Relaxed structures: In0.5Al0.0625Ga0.4375As/Al0.625Ga0.375As0.4375Sb0.5625 on InP(001)

Each layer is strained to the substrate's lattice, and an alloy is one quasirandom cell.

A superlattice of the two layers (Al18As34Ga16In14Sb14), relaxed in r2SCAN:
96
Lattice="8.3226 0 0 0 8.3226 0 0 0 35.4508" pbc="T T T"
Ga 4.103 4.252 0.663
In 4.115 8.232 0.695
In 0.043 4.193 0.776
In 0.051 8.29 0.776
As 6.102 4.188 2.093
As 2.212 4.27 2.237
As 6.222 8.317 2.226
As 2.108 8.214 2.363
In 2.137 2.118 3.744
In 6.171 2.132 3.712
In 6.204 6.209 3.743
Ga 2.128 6.202 3.75
As 0.107 6.135 5.136
As 8.31 2.193 5.216
As 4.06 6.241 5.262
As 4.161 2.08 5.375
Ga 0.036 4.19 6.621
In 0.03 8.301 6.628
Ga 4.133 4.192 6.652
Ga 4.123 8.29 6.665
As 6.25 4.27 7.933
As 2.082 4.162 8.041
As 6.137 8.221 8.044
As 2.179 0.008 8.151
In 6.21 2.121 9.44
Ga 2.115 6.21 9.44
Al 6.211 6.208 9.422
Ga 2.121 2.123 9.461
As 8.316 6.24 10.704
As 0.106 2.08 10.831
As 4.17 6.133 10.834
As 4.063 2.194 10.954
In 0.023 4.205 12.331
In 0.035 8.276 12.331
In 4.14 8.289 12.343
Ga 4.13 4.204 12.365
As 6.151 4.162 13.768
As 2.165 4.278 13.84
As 6.255 0.009 13.857
As 2.083 8.209 13.931
In 2.083 2.106 15.309
Ga 2.109 6.219 15.339
In 6.237 2.11 15.394
In 6.229 6.222 15.375
As 0.133 6.213 16.804
As 4.042 6.231 16.84
As 0.041 2.1 16.937
As 4.119 2.087 16.921
Al 0.123 4.2 18.241
Al 4.052 4.175 18.224
Al 0.133 8.277 18.178
Ga 4.052 8.304 18.201
Sb 6.241 8.268 19.626
As 2.098 4.185 19.704
Sb 6.236 4.207 19.702
As 2.089 8.297 19.675
Al 2.092 2.072 21.004
Al 2.157 6.249 21.099
Al 6.248 2.042 21.175
Al 6.128 6.274 21.311
Sb 0.061 2.041 22.674
Sb 4.117 2.057 22.674
Sb 0.042 6.27 22.69
As 4.084 6.269 22.652
Ga 4.134 4.271 24.086
Al 0.004 4.149 24.208
Ga 4.058 8.217 24.177
Ga 0.114 8.32 24.299
Sb 2.117 4.184 25.716
Sb 6.188 4.2 25.717
As 2.125 8.277 25.704
Sb 6.211 8.286 25.702
Ga 2.181 1.971 27.102
Ga 6.115 2.071 27.228
Al 2.096 6.342 27.22
Al 6.24 6.256 27.361
Sb 0.038 2.055 28.63
As 4.095 2.052 28.628
As 0.061 6.276 28.641
As 4.114 6.269 28.636
Ga 4.087 0.002 30.022
Al 4.044 4.161 29.953
Al 0.135 4.279 30.067
Al 0.109 8.212 30.148
As 2.132 4.197 31.493
Sb 6.211 4.189 31.458
As 2.146 8.284 31.538
Sb 6.196 8.288 31.563
Al 2.11 2.094 32.82
Al 2.213 6.222 32.946
Al 6.23 2.113 33.05
Al 6.07 6.2 33.136
Sb 0.028 6.239 34.411
Sb 0.081 2.081 34.471
Sb 4.093 2.164 34.546
As 4.088 6.152 34.552
